Relaxed structures from a DFT study of a free-standing (110) film of 4 cation layers cut from rutile (P42/mnm) GeO2; at -2% biaxial strain, bare

They can include metastable forms, forms that only their symmetry keeps from distorting, and reference structures, such as a clean host or a free molecule. Many lattices were held, and may come from another functional. Learned potentials proposed many of the starting structures, and made any amorphous part.

A bulk crystal (GeO2), relaxed in r2SCAN+rVV10 with the lattice of the film's plane held:
{"group": "Cmmm", "cell": {"a": 6.104, "b": 6.271, "c": 2.817}, "sites": [["Ge", "2a", 0, 0, 0], ["Ge", "2c", 0, 0.5, 0.5], ["O", "4h", 0.1951, 0, 0.5], ["O", "4i", 0, 0.3048, 0]]}

A film (8 Ge and 16 O atoms), relaxed in r2SCAN+rVV10:
24
Lattice="2.8171 0 0 0 6.1039 0 0 0 26.1" pbc="T T F"
O 0.006 3.035 7.008
Ge 1.414 3.036 8.093
O 1.415 1.127 8.21
O 1.415 4.947 8.208
Ge 0.006 6.088 8.53
O 0.007 3.037 9.483
O 0.007 6.09 10.324
Ge 0.008 3.038 11.328
O 1.416 1.839 11.459
O 1.416 4.237 11.457
Ge 1.416 6.09 11.6
O 0.007 6.09 12.774
O 0.008 3.039 13.326
Ge 1.416 3.039 14.5
O 1.416 1.185 14.643
O 1.416 4.891 14.642
Ge 0.008 6.09 14.772
O 0.007 3.038 15.776
O 0.007 6.087 16.617
Ge 0.007 3.034 17.57
O 1.415 1.892 17.889
O 1.416 4.176 17.893
Ge 1.415 6.086 18.007
O 0.006 6.087 19.092
